Relaxed crystal structures

In2AlP3 (I-4m2), relaxed in r2SCAN:
{"group": "I-4m2", "cell": {"a": 4.067, "c": 17.308}, "sites": [["In", "4e", 0, 0, 0.3377], ["Al", "2a", 0, 0, 0], ["P", "2c", 0, 0.5, 0.25], ["P", "4f", 0, 0.5, 0.5737]]}

Al2SbP (I-42d), relaxed in r2SCAN:
{"group": "I-42d", "cell": {"a": 5.828, "c": 11.568}, "sites": [["Al", "8d", 0.2878, 0.25, 0.125], ["Sb", "4a", 0, 0, 0], ["P", "4b", 0, 0, 0.5]]}

Al2BiP (P-4m2), relaxed in r2SCAN:
{"group": "P-4m2", "cell": {"a": 4.163, "c": 5.938}, "sites": [["Al", "2g", 0, 0.5, 0.2162], ["P", "1a", 0, 0, 0], ["Bi", "1c", 0.5, 0.5, 0.5]]}
